Relaxed structures from a DFT study of an adatom of W on free-standing monolayer 2H-WTe2

They can include metastable forms and reference structures, such as a clean host or a free molecule. Learned potentials proposed many of the starting structures, and made any amorphous part.

A slab (Te72W37, net moment 6 μB), relaxed in HSE06:
109
Lattice="21.1208 0 0 -10.5604 18.2912 0 0 0 20" pbc="T T F"
Te 7.037 2.034 7.243
Te 10.56 2.033 7.242
Te 14.082 2.033 7.249
Te 5.277 5.079 7.249
Te 8.8 5.082 7.24
Te 12.32 5.081 7.236
Te -3.522 8.131 7.238
Te 3.517 8.129 7.242
Te 7.039 8.129 7.236
Te 10.56 8.13 7.241
Te 14.08 8.131 7.242
Te -5.282 11.18 7.245
Te -1.763 11.18 7.244
Te 1.757 11.178 7.238
Te 5.278 11.177 7.243
Te 12.318 11.181 7.244
Te -3.529 14.232 7.246
Te -0.002 14.228 7.244
Te -1.762 17.277 7.243
Te 1.76 17.275 7.238
Te -0.003 2.016 7.311
Te 3.518 2.033 7.255
Te 17.598 2.032 7.251
Te -1.765 5.074 7.257
Te 1.758 5.074 7.251
Te 15.84 5.08 7.25
Te -0.003 8.123 7.252
Te 8.801 11.18 7.25
Te -7.05 14.231 7.259
Te 3.525 14.23 7.251
Te 7.046 14.227 7.252
Te 10.559 14.226 7.257
Te -8.818 17.284 7.305
Te -5.288 17.282 7.258
Te 5.284 17.279 7.257
Te 8.812 17.281 7.312
W 7.046 0.005 9.043
W 10.563 -0.001 9.037
W 5.282 3.046 9.047
W 8.798 3.05 9.036
W 15.842 3.047 9.049
W 12.318 3.055 9.037
W -3.524 6.109 9.044
W 3.515 6.102 9.042
W 7.042 6.102 9.036
W 10.563 6.095 9.035
W 14.073 6.098 9.038
W -5.278 9.145 9.038
W -1.769 9.146 9.04
W 5.281 9.142 9.036
W 8.796 9.14 9.037
W 12.319 9.147 9.038
W 1.76 9.151 9.039
W -3.522 12.198 9.04
W 0.001 12.193 9.038
W 3.515 12.189 9.039
W 7.034 12.192 9.043
W 10.563 12.192 9.049
W 14.079 12.189 9.044
W -1.764 15.244 9.039
W 1.757 15.249 9.039
W 3.51 18.288 9.043
W 3.532 0.018 9.065
W 17.579 0.022 9.065
W 1.784 3.061 9.064
W 19.328 3.054 9.065
W 0 6.089 9.051
W -5.284 15.245 9.052
W 5.288 15.243 9.051
W 8.802 15.212 9.066
W 12.31 15.222 9.066
W -10.559 18.289 9.123
Te 7.047 2.037 10.841
Te 10.559 2.034 10.831
Te 14.071 2.034 10.836
Te -1.773 5.099 10.849
Te 5.284 5.087 10.834
Te 8.801 5.083 10.831
Te 12.317 5.082 10.837
Te 15.833 5.088 10.836
Te -3.524 8.137 10.842
Te -0.003 8.134 10.834
Te 3.52 8.135 10.835
Te 7.039 8.128 10.837
Te 10.559 8.127 10.831
Te 14.079 8.13 10.833
Te -5.278 11.175 10.837
Te -1.761 11.18 10.834
Te 1.756 11.179 10.838
Te 5.274 11.171 10.835
Te 8.797 11.169 10.836
Te 12.322 11.17 10.843
Te -7.032 14.21 10.85
Te -3.518 14.227 10.841
Te -0.002 14.227 10.833
Te 3.515 14.224 10.834
Te -5.261 17.278 10.848
Te -1.755 17.276 10.836
Te 1.753 17.275 10.841
Te 5.258 17.274 10.849
Te 3.537 2.045 10.867
Te 17.579 2.043 10.873
Te -0.002 2.103 10.887
Te 1.768 5.099 10.854
Te 7.028 14.206 10.855
Te 10.558 14.203 10.869
Te -8.741 17.242 10.895
Te 8.736 17.239 10.888
W 21.114 0.003 12.764

A slab (Te72W37, charge -2, net moment 2 μB), relaxed in HSE06:
109
Lattice="21.1208 0 0 -10.5604 18.2912 0 0 0 20" pbc="T T F"
Te 17.604 2.033 7.546
Te 12.321 5.081 7.544
Te -3.514 8.131 7.54
Te 3.517 8.131 7.549
Te 10.561 8.13 7.544
Te -5.275 11.183 7.54
Te 1.762 11.179 7.548
Te 5.28 11.181 7.543
Te 0.002 14.228 7.548
Te 10.563 14.23 7.546
Te -1.76 17.272 7.549
Te 1.763 17.273 7.542
Te 3.516 2.03 7.556
Te 7.023 2.037 7.573
Te 10.56 2.031 7.551
Te 14.099 2.036 7.582
Te -1.753 5.06 7.597
Te 1.756 5.057 7.595
Te 5.275 5.064 7.574
Te 8.801 5.081 7.551
Te 15.847 5.067 7.568
Te 0.002 8.12 7.557
Te 7.039 8.13 7.551
Te 14.084 8.132 7.557
Te -1.758 11.179 7.555
Te 8.813 11.193 7.582
Te 12.311 11.191 7.567
Te -7.056 14.243 7.598
Te -3.527 14.233 7.556
Te 3.534 14.234 7.569
Te 7.058 14.243 7.583
Te -5.302 17.284 7.596
Te 5.303 17.282 7.583
Te 0.001 1.977 7.741
Te -8.846 17.303 7.735
Te 8.861 17.31 7.774
W 8.805 3.054 9.348
W 12.31 3.061 9.347
W 7.048 6.099 9.348
W 10.566 6.101 9.343
W 14.072 6.092 9.345
W -1.76 9.144 9.346
W 8.806 9.13 9.347
W 12.311 9.142 9.345
W -5.263 9.155 9.34
W 1.759 9.153 9.347
W 5.276 9.153 9.342
W -3.521 12.196 9.345
W 0.007 12.198 9.343
W 3.52 12.184 9.346
W -1.755 15.237 9.347
W 1.752 15.248 9.346
W 0.005 18.284 9.342
W 3.562 0.088 9.407
W 17.531 0.1 9.404
W 1.859 3.043 9.407
W 5.248 3.029 9.381
W 15.884 3.037 9.378
W 19.255 3.04 9.401
W -3.531 6.126 9.351
W 0.004 6.113 9.377
W 3.528 6.119 9.354
W -7.022 12.17 9.35
W 7.016 12.189 9.353
W 10.573 12.238 9.378
W 8.852 15.134 9.404
W -5.262 15.238 9.377
W 5.287 15.246 9.377
W 12.259 15.16 9.401
W -3.496 18.289 9.354
W 3.503 18.273 9.353
W 0.037 0.016 9.623
Te 7.048 2.033 11.147
Te 10.561 2.028 11.138
Te 14.076 2.033 11.134
Te 5.285 5.087 11.146
Te 8.806 5.084 11.14
Te 12.318 5.084 11.145
Te 15.838 5.091 11.145
Te -3.52 8.145 11.149
Te 3.523 8.145 11.145
Te 7.037 8.132 11.138
Te 10.562 8.126 11.145
Te 14.086 8.133 11.128
Te -5.267 11.171 11.148
Te -1.756 11.18 11.134
Te 1.759 11.181 11.143
Te 5.271 11.17 11.15
Te 8.799 11.174 11.134
Te 12.328 11.171 11.146
Te 0.002 14.224 11.143
Te 3.51 14.22 11.142
Te -1.745 17.269 11.145
Te 1.749 17.271 11.15
Te -1.788 5.115 11.155
Te 1.788 5.114 11.163
Te 0.001 8.149 11.154
Te -7.025 14.186 11.153
Te -3.502 14.218 11.155
Te 7.026 14.188 11.172
Te -5.237 17.283 11.161
Te 5.24 17.282 11.172
Te 3.53 2.037 11.265
Te 17.59 2.042 11.266
Te 10.564 14.213 11.266
Te 8.6 17.16 11.35
Te -0.002 2.282 11.38
Te -8.584 17.148 11.384
W 0.01 0.005 12.46

A slab (Te72W37, charge -2, net moment 4 μB), relaxed in HSE06:
109
Lattice="21.1208 0 0 -10.5604 18.2912 0 0 0 20" pbc="T T F"
Te 17.597 2.102 7.289
Te 3.467 14.198 7.297
Te 10.617 14.191 7.286
Te 3.5 2.023 7.41
Te 7.031 2.032 7.398
Te 10.571 2.026 7.391
Te 14.102 2.034 7.389
Te -1.759 5.076 7.415
Te 1.758 5.068 7.405
Te 5.274 5.076 7.396
Te 8.798 5.081 7.376
Te 12.318 5.083 7.374
Te 15.837 5.08 7.408
Te -3.521 8.137 7.371
Te -0.007 8.123 7.385
Te 3.516 8.13 7.377
Te 7.038 8.145 7.392
Te 10.56 8.129 7.372
Te 14.086 8.133 7.366
Te -5.276 11.175 7.37
Te -1.767 11.175 7.373
Te 1.756 11.173 7.398
Te 5.274 11.199 7.384
Te 8.81 11.198 7.388
Te 12.317 11.177 7.409
Te -7.044 14.231 7.414
Te -3.53 14.226 7.387
Te -0.008 14.228 7.396
Te -5.293 17.282 7.403
Te -1.763 17.274 7.378
Te 1.774 17.262 7.388
Te -0.023 2 7.496
Te 7.056 14.284 7.491
Te -8.841 17.272 7.5
Te 5.336 17.264 7.489
Te 8.785 17.269 7.554
W 3.55 0.018 9.224
W 14.058 0.018 9.185
W 17.591 0.275 9.22
W 5.265 3.043 9.195
W 15.893 3.03 9.193
W 19.253 3.048 9.213
W 1.786 3.066 9.224
W 8.804 3.055 9.176
W 12.334 3.062 9.175
W -3.523 6.131 9.18
W 0.01 6.107 9.195
W 3.519 6.111 9.185
W 7.045 6.098 9.176
W 10.556 6.098 9.171
W 14.06 6.119 9.173
W -5.279 9.149 9.171
W 1.755 9.128 9.178
W 12.327 9.117 9.172
W -1.77 9.151 9.175
W 5.259 9.158 9.175
W 8.82 9.153 9.174
W -7.011 12.178 9.179
W -3.522 12.184 9.175
W -0.023 12.184 9.175
W 3.503 12.238 9.18
W 7.042 12.164 9.183
W 10.566 12.252 9.192
W 5.089 15.136 9.199
W 9.034 15.1 9.219
W 12.266 15.146 9.213
W -5.269 15.249 9.195
W -1.777 15.249 9.178
W 1.786 15.205 9.18
W -3.512 18.284 9.186
W -0.003 18.273 9.176
W 0.006 0.007 9.326
Te 7.033 14.245 10.913
Te 5.291 17.262 10.917
Te 3.529 2.04 11.027
Te 7.049 2.035 10.972
Te 10.572 2.027 10.959
Te 14.086 2.038 10.978
Te -1.777 5.113 10.977
Te 1.771 5.112 10.999
Te 5.285 5.09 10.974
Te 8.803 5.084 10.971
Te 12.316 5.087 10.97
Te 15.828 5.096 10.954
Te -3.526 8.145 10.978
Te -0.01 8.142 10.979
Te 3.52 8.14 10.98
Te 7.04 8.146 10.956
Te 10.562 8.126 10.971
Te 14.086 8.134 10.976
Te -5.271 11.167 10.979
Te -1.767 11.175 10.977
Te 1.752 11.173 10.957
Te 5.269 11.19 10.973
Te 8.806 11.182 10.978
Te 12.325 11.162 10.952
Te -7.021 14.197 10.978
Te -3.515 14.214 10.978
Te -0.011 14.224 10.959
Te -8.714 17.193 11.049
Te 8.665 17.198 10.966
Te -5.249 17.271 11
Te -1.752 17.272 10.98
Te 1.763 17.262 10.971
Te -0.028 2.15 11.054
Te 17.575 2.122 11.141
Te 3.448 14.187 11.076
Te 10.623 14.161 11.141
W 10.506 18.258 12.714

A slab (Te72W37, charge +2, net moment 2 μB), relaxed in rev-vdW-DF2:
109
Lattice="21.2486 0 0 -10.6243 18.4018 0 0 0 20" pbc="T T F"
Te -6.927 14.21 7.413
Te 8.729 17.373 7.439
Te -0.021 2.21 7.477
Te 14.112 2.055 7.61
Te 17.674 2.079 7.619
Te 12.354 5.111 7.624
Te 15.907 5.132 7.604
Te -1.791 5.195 7.581
Te -3.53 8.197 7.594
Te 0.022 8.208 7.631
Te 10.599 8.173 7.626
Te 14.151 8.173 7.61
Te -5.261 11.206 7.601
Te 12.42 11.239 7.602
Te -1.742 11.262 7.628
Te 1.795 11.271 7.643
Te 7.083 14.338 7.633
Te 10.59 14.332 7.598
Te 7.022 2.024 7.699
Te 10.573 2.045 7.674
Te 1.783 5.13 7.664
Te 5.288 5.09 7.686
Te 8.813 5.101 7.672
Te 3.554 8.19 7.674
Te 7.076 8.18 7.651
Te 5.333 11.266 7.667
Te 8.886 11.265 7.665
Te -3.524 14.332 7.672
Te 0.003 14.33 7.672
Te 3.544 14.338 7.657
Te -1.819 17.388 7.677
Te 1.732 17.394 7.652
Te 5.277 17.417 7.656
Te 3.475 1.924 7.862
Te -8.974 17.323 7.928
Te -5.454 17.383 7.869
W 20.843 0.251 9.284
W -8.623 14.947 9.334
W 17.768 -0.001 9.413
W 15.878 3.085 9.421
W -1.776 3.156 9.39
W 14.137 6.134 9.43
W -3.56 6.168 9.42
W -0.021 6.158 9.442
W -5.3 9.178 9.424
W -1.771 9.211 9.437
W 12.381 9.201 9.429
W -7.031 12.26 9.402
W -3.527 12.254 9.445
W 10.709 12.319 9.428
W 7.087 0.002 9.54
W 14.122 0.042 9.46
W 1.654 3.098 9.502
W 5.298 3.08 9.54
W 8.806 3.062 9.501
W 12.375 3.08 9.458
W 3.535 6.142 9.499
W 10.608 6.139 9.46
W 7.057 6.151 9.49
W 1.775 9.236 9.468
W 5.335 9.216 9.482
W 8.854 9.197 9.463
W 0.02 12.268 9.468
W 3.552 12.292 9.475
W 7.112 12.325 9.469
W -5.383 15.2 9.501
W -1.766 15.351 9.5
W 1.776 15.362 9.48
W 5.334 15.357 9.463
W 8.797 15.462 9.455
W -0.032 18.394 9.489
W -7.239 18.315 9.808
W -9.69 16.912 10.567
Te 17.691 2.091 11.195
Te 15.917 5.13 11.239
Te 14.159 8.175 11.242
Te -5.296 11.209 11.246
Te 12.443 11.24 11.239
Te 8.914 11.283 11.245
Te 5.323 17.434 11.242
Te -0.117 2.087 11.283
Te 10.612 2.057 11.291
Te 14.146 2.074 11.282
Te 5.302 5.15 11.336
Te 8.843 5.127 11.295
Te 12.382 5.125 11.273
Te -1.807 5.154 11.252
Te 1.719 5.162 11.301
Te -3.543 8.185 11.257
Te -0.009 8.201 11.265
Te 3.541 8.212 11.293
Te 7.094 8.202 11.306
Te 10.629 8.187 11.276
Te -1.761 11.238 11.27
Te 1.788 11.267 11.299
Te 5.342 11.278 11.285
Te -3.528 14.264 11.296
Te 0.018 14.309 11.295
Te 3.561 14.344 11.289
Te 7.096 14.356 11.296
Te 10.628 14.386 11.286
Te -1.759 17.371 11.344
Te 1.765 17.399 11.301
Te 7.064 2.049 11.361
Te 3.464 2.165 11.366
Te -7.066 14.192 11.376
Te -5.249 17.258 11.356
Te 8.855 17.43 11.395
Te -8.337 17.716 12.587

A slab (Te72W37, charge +1, net moment 5 μB), relaxed in rev-vdW-DF2:
109
Lattice="21.2486 0 0 -10.6243 18.4018 0 0 0 20" pbc="T T F"
Te 3.542 2.044 7.504
Te 7.077 2.049 7.486
Te 10.625 2.047 7.463
Te 14.173 2.049 7.488
Te 17.708 2.044 7.502
Te -1.774 5.099 7.503
Te 1.775 5.099 7.501
Te 5.314 5.104 7.486
Te 8.856 5.112 7.462
Te 12.395 5.112 7.461
Te 15.936 5.103 7.486
Te -3.543 8.176 7.465
Te 0.001 8.163 7.489
Te 3.545 8.176 7.467
Te 7.086 8.176 7.463
Te 10.625 8.176 7.461
Te 14.164 8.176 7.464
Te -5.314 11.244 7.465
Te -1.771 11.245 7.467
Te 1.773 11.245 7.466
Te 5.316 11.244 7.465
Te 8.861 11.248 7.488
Te 12.389 11.247 7.486
Te -7.095 14.315 7.503
Te -3.554 14.32 7.488
Te 0.001 14.314 7.465
Te 3.556 14.32 7.491
Te 7.096 14.315 7.501
Te 10.625 14.312 7.502
Te -5.321 17.389 7.501
Te -1.771 17.382 7.467
Te 1.772 17.382 7.465
Te 5.322 17.388 7.501
Te 0.001 2.01 7.648
Te -8.882 17.396 7.647
Te 8.883 17.396 7.65
W 7.1 -0.001 9.299
W 10.626 0.004 9.282
W 5.309 3.064 9.318
W 8.862 3.073 9.285
W 12.387 3.074 9.285
W 15.943 3.065 9.318
W -3.549 6.149 9.299
W 0.002 6.12 9.319
W 3.55 6.148 9.299
W 7.093 6.137 9.285
W 10.626 6.134 9.28
W 14.157 6.135 9.285
W -5.313 9.199 9.282
W -1.779 9.202 9.287
W 1.779 9.204 9.287
W 5.317 9.199 9.282
W 8.857 9.188 9.285
W 12.392 9.19 9.285
W -7.073 12.252 9.299
W -3.544 12.259 9.286
W 0.002 12.268 9.282
W 3.545 12.257 9.287
W 7.073 12.254 9.299
W 10.627 12.273 9.318
W -5.323 15.342 9.319
W -1.764 15.34 9.287
W 1.764 15.342 9.287
W 5.328 15.343 9.319
W 3.526 18.399 9.299
W 3.603 0.045 9.36
W 17.644 0.047 9.359
W 1.842 3.097 9.36
W 19.407 3.095 9.359
W 8.864 15.255 9.359
W 12.384 15.258 9.359
W 0.003 0 9.515
Te 10.625 2.046 11.103
Te 7.108 2.051 11.112
Te 14.142 2.051 11.111
Te 5.331 5.129 11.112
Te 8.862 5.115 11.102
Te 12.389 5.115 11.103
Te 15.919 5.129 11.113
Te -1.802 5.173 11.147
Te 1.803 5.173 11.149
Te -3.549 8.195 11.11
Te 0.001 8.195 11.105
Te 3.551 8.196 11.108
Te 7.085 8.177 11.103
Te 10.625 8.169 11.103
Te 14.165 8.177 11.101
Te -5.301 11.229 11.11
Te -1.767 11.247 11.101
Te 1.768 11.247 11.103
Te 5.303 11.229 11.11
Te 8.848 11.22 11.11
Te 12.402 11.22 11.112
Te -7.045 14.253 11.147
Te -3.527 14.304 11.105
Te 0.001 14.309 11.103
Te 3.528 14.304 11.103
Te 7.046 14.253 11.149
Te -5.242 17.376 11.148
Te -1.751 17.378 11.108
Te 1.752 17.378 11.11
Te 5.244 17.376 11.149
Te 3.586 2.07 11.19
Te 17.664 2.069 11.192
Te 0.001 2.266 11.205
Te 10.625 14.261 11.192
Te -8.66 17.267 11.206
Te 8.663 17.268 11.202
W 0.004 -0.002 12.539

A slab (Te72W37, net moment 6 μB), relaxed in rev-vdW-DF2:
109
Lattice="21.2486 0 0 -10.6243 18.4018 0 0 0 20" pbc="T T F"
Te 3.541 2.044 7.335
Te 7.078 2.045 7.326
Te 10.624 2.045 7.312
Te 14.17 2.045 7.326
Te 17.708 2.045 7.334
Te -1.772 5.102 7.337
Te 1.772 5.102 7.337
Te 5.31 5.107 7.326
Te 8.853 5.111 7.311
Te 12.395 5.111 7.311
Te 15.939 5.107 7.325
Te -3.541 8.178 7.314
Te 0 8.169 7.328
Te 3.542 8.178 7.314
Te 7.083 8.178 7.313
Te 10.624 8.178 7.31
Te 14.166 8.178 7.313
Te -5.313 11.246 7.314
Te -1.771 11.246 7.315
Te 1.771 11.246 7.315
Te 5.313 11.245 7.314
Te 8.856 11.249 7.326
Te 12.392 11.249 7.326
Te -7.092 14.316 7.337
Te -3.55 14.318 7.329
Te 0 14.314 7.315
Te 3.55 14.318 7.329
Te 7.092 14.316 7.337
Te 10.624 14.312 7.333
Te -5.32 17.386 7.336
Te -1.772 17.38 7.315
Te 1.771 17.38 7.314
Te 5.319 17.386 7.336
Te 0 2.019 7.427
Te -8.876 17.392 7.428
Te 8.875 17.392 7.428
W 10.624 0.001 9.129
W 5.309 3.066 9.148
W 8.858 3.07 9.13
W 12.39 3.07 9.13
W 15.939 3.066 9.148
W -3.545 6.145 9.139
W 3.545 6.144 9.139
W 7.087 6.135 9.13
W 10.624 6.134 9.126
W 14.161 6.135 9.13
W -5.312 9.201 9.129
W -1.775 9.203 9.133
W 1.776 9.203 9.133
W 5.313 9.201 9.129
W 8.855 9.195 9.13
W 12.393 9.195 9.13
W -7.075 12.26 9.139
W -3.543 12.262 9.133
W 0 12.269 9.13
W 3.543 12.262 9.133
W 7.075 12.26 9.139
W 10.624 12.271 9.148
W -1.766 15.338 9.133
W 1.766 15.339 9.133
W -3.532 18.399 9.139
W 3.531 18.399 9.139
W 3.577 0.029 9.175
W 17.671 0.03 9.174
W 1.813 3.082 9.174
W 19.435 3.082 9.174
W 0 6.127 9.152
W -5.32 15.339 9.152
W 5.32 15.339 9.152
W 8.862 15.289 9.174
W 12.386 15.288 9.174
W -0.001 0.001 9.273
Te 10.624 2.046 10.946
Te 8.857 5.113 10.945
Te 12.391 5.114 10.945
Te 0 8.188 10.949
Te 7.084 8.178 10.945
Te 10.624 8.174 10.946
Te 14.165 8.178 10.945
Te -1.769 11.247 10.948
Te 1.769 11.247 10.948
Te -3.534 14.308 10.949
Te 0 14.311 10.948
Te 3.534 14.308 10.949
Te 7.095 2.048 10.951
Te 14.153 2.048 10.951
Te 3.568 2.06 11.003
Te 17.68 2.06 11.003
Te 0 2.168 11.032
Te -1.788 5.144 10.974
Te 1.788 5.144 10.974
Te 5.321 5.121 10.952
Te 15.927 5.121 10.951
Te -3.546 8.188 10.952
Te 3.546 8.188 10.952
Te -5.306 11.237 10.952
Te 5.306 11.237 10.953
Te 8.85 11.233 10.951
Te 12.398 11.233 10.951
Te -7.064 14.281 10.974
Te 7.064 14.282 10.974
Te 10.624 14.281 11.004
Te -8.748 17.318 11.031
Te 8.747 17.318 11.031
Te -5.276 17.378 10.975
Te -1.76 17.379 10.952
Te 1.76 17.379 10.952
Te 5.276 17.378 10.975
W 21.246 -0.002 12.69

A slab (Te72W37, charge -1, net moment 5 μB), relaxed in r2SCAN+rVV10:
109
Lattice="21.2283 0 0 -10.6142 18.3843 0 0 0 20" pbc="T T F"
Te 3.537 2.042 7.332
Te 7.07 2.044 7.334
Te 10.612 2.043 7.317
Te 14.154 2.044 7.335
Te 17.687 2.043 7.331
Te -1.772 5.099 7.344
Te 1.768 5.097 7.345
Te 5.304 5.102 7.333
Te 8.844 5.107 7.318
Te 12.381 5.108 7.318
Te 15.92 5.104 7.333
Te -3.539 8.171 7.323
Te -0.002 8.163 7.333
Te 3.536 8.171 7.322
Te 7.074 8.171 7.319
Te 10.613 8.171 7.318
Te 14.151 8.171 7.319
Te -5.308 11.236 7.323
Te -1.771 11.235 7.323
Te 1.767 11.235 7.323
Te 5.305 11.235 7.322
Te 8.847 11.238 7.334
Te 12.379 11.239 7.333
Te -7.087 14.304 7.346
Te -3.546 14.303 7.333
Te -0.001 14.299 7.323
Te 3.544 14.303 7.334
Te 7.083 14.302 7.346
Te 10.613 14.299 7.333
Te -5.316 17.369 7.343
Te -1.771 17.363 7.323
Te 1.767 17.363 7.323
Te 5.313 17.369 7.344
Te -0.004 2.018 7.438
Te -8.87 17.377 7.436
Te 8.862 17.375 7.438
W 10.612 0.004 9.117
W 5.296 3.059 9.134
W 8.851 3.068 9.117
W 12.372 3.069 9.118
W 15.929 3.061 9.134
W -3.543 6.139 9.126
W -0.002 6.127 9.138
W 3.539 6.139 9.126
W 7.081 6.131 9.117
W 10.612 6.129 9.114
W 14.144 6.132 9.118
W -1.772 9.195 9.121
W 1.769 9.194 9.121
W 5.307 9.192 9.117
W 8.844 9.185 9.117
W 12.381 9.186 9.118
W 15.918 9.191 9.117
W -7.071 12.248 9.127
W 7.066 12.247 9.126
W -3.538 12.255 9.121
W -0.002 12.257 9.119
W 3.537 12.253 9.121
W 10.614 12.266 9.134
W -5.31 15.323 9.139
W -1.768 15.321 9.121
W 1.764 15.321 9.121
W 5.308 15.324 9.139
W -3.53 18.381 9.126
W 3.527 18.38 9.126
W 3.573 0.037 9.159
W 17.648 0.041 9.16
W 1.821 3.075 9.159
W 19.402 3.079 9.16
W 8.86 15.267 9.16
W 12.365 15.272 9.16
W 21.225 0 9.265
Te 7.086 2.047 10.917
Te 10.612 2.044 10.916
Te 14.138 2.047 10.916
Te -1.787 5.137 10.939
Te 1.783 5.135 10.937
Te 5.314 5.115 10.917
Te 8.847 5.109 10.914
Te 12.377 5.11 10.914
Te 15.91 5.116 10.918
Te -3.543 8.18 10.919
Te -0.002 8.18 10.92
Te 3.54 8.18 10.919
Te 7.075 8.171 10.915
Te 10.612 8.167 10.914
Te 14.15 8.171 10.915
Te -5.303 11.228 10.919
Te -1.769 11.236 10.917
Te 1.766 11.236 10.917
Te 5.3 11.227 10.92
Te 8.841 11.223 10.917
Te 12.384 11.223 10.918
Te -7.061 14.272 10.938
Te -3.532 14.295 10.92
Te -0.001 14.297 10.917
Te 3.529 14.295 10.92
Te 7.058 14.27 10.937
Te -5.276 17.363 10.94
Te -1.761 17.362 10.919
Te 1.757 17.362 10.919
Te 5.272 17.362 10.94
Te 3.563 2.057 10.975
Te 17.66 2.06 10.978
Te -0.003 2.161 10.985
Te 10.613 14.268 10.976
Te -8.746 17.306 10.989
Te 8.739 17.304 10.986
W 21.223 0.002 12.683

A slab (Te72W37, charge -1, net moment 3 μB), relaxed in rev-vdW-DF2:
109
Lattice="21.2486 0 0 -10.6243 18.4018 0 0 0 20" pbc="T T F"
Te -3.537 8.185 7.539
Te 14.159 8.175 7.549
Te -5.304 11.246 7.539
Te 7.05 2.043 7.614
Te 10.611 2.04 7.575
Te 14.173 2.041 7.599
Te 17.704 2.046 7.577
Te -1.767 5.112 7.595
Te 1.769 5.085 7.629
Te 5.295 5.084 7.614
Te 8.837 5.102 7.581
Te 12.382 5.104 7.556
Te 15.93 5.098 7.567
Te 0.009 8.17 7.578
Te 3.542 8.177 7.582
Te 7.072 8.17 7.575
Te 10.611 8.171 7.556
Te 12.38 11.247 7.567
Te -1.76 11.252 7.56
Te 1.781 11.25 7.571
Te 5.317 11.253 7.574
Te 8.853 11.254 7.599
Te -7.081 14.315 7.595
Te -3.544 14.324 7.578
Te 0.009 14.319 7.571
Te 3.564 14.326 7.603
Te 7.107 14.337 7.615
Te 10.623 14.309 7.577
Te -5.336 17.392 7.629
Te -1.772 17.381 7.582
Te 1.78 17.38 7.574
Te 5.345 17.389 7.615
Te 3.501 2.021 7.668
Te -0.013 2.009 7.768
Te -8.89 17.386 7.767
Te 8.928 17.423 7.806
W 8.85 3.062 9.401
W 12.377 3.074 9.385
W 15.958 3.068 9.409
W 19.36 3.108 9.441
W 0 6.147 9.42
W 7.077 6.133 9.401
W 10.622 6.133 9.378
W 14.15 6.131 9.367
W 3.542 6.155 9.415
W 17.685 6.167 9.37
W -5.308 9.204 9.354
W -1.775 9.205 9.371
W 1.771 9.212 9.391
W 5.313 9.21 9.392
W 8.851 9.182 9.385
W 12.385 9.189 9.367
W 14.184 12.233 9.37
W -3.54 12.262 9.371
W 0.008 12.272 9.382
W 3.546 12.261 9.396
W 7.065 12.269 9.405
W 10.636 12.286 9.409
W 12.372 15.213 9.441
W -5.301 15.329 9.42
W -1.761 15.33 9.391
W 1.767 15.342 9.396
W 5.331 15.346 9.431
W -3.523 18.391 9.415
W 0.009 18.398 9.392
W 3.534 18.386 9.405
W 3.583 0.003 9.503
W 17.647 0.096 9.461
W 1.794 3.101 9.504
W 5.286 3.052 9.453
W 8.907 15.234 9.461
W 0.077 0.044 9.668
Te 7.093 2.039 11.232
Te 10.625 2.042 11.208
Te 14.153 2.053 11.197
Te 5.313 5.124 11.232
Te 8.857 5.114 11.205
Te 12.391 5.117 11.195
Te 15.919 5.135 11.191
Te -1.827 5.194 11.22
Te -3.554 8.201 11.186
Te -0.009 8.209 11.208
Te 3.544 8.207 11.215
Te 7.081 8.181 11.208
Te 10.627 8.172 11.195
Te 14.167 8.179 11.171
Te -5.299 11.224 11.186
Te -1.769 11.247 11.186
Te 5.308 11.241 11.219
Te 8.855 11.23 11.197
Te 12.406 11.219 11.191
Te 1.768 11.252 11.207
Te -7.04 14.223 11.22
Te -3.52 14.289 11.207
Te 0.005 14.307 11.207
Te 3.536 14.309 11.212
Te -1.745 17.368 11.215
Te 1.765 17.378 11.219
Te 3.535 2.041 11.324
Te 17.668 2.082 11.311
Te 1.787 5.189 11.263
Te 7.074 14.28 11.251
Te 10.637 14.26 11.311
Te -5.237 17.355 11.263
Te 5.279 17.389 11.251
Te -0.082 2.399 11.436
Te -8.588 17.132 11.435
Te 8.731 17.309 11.36
W 0.138 0.08 12.461
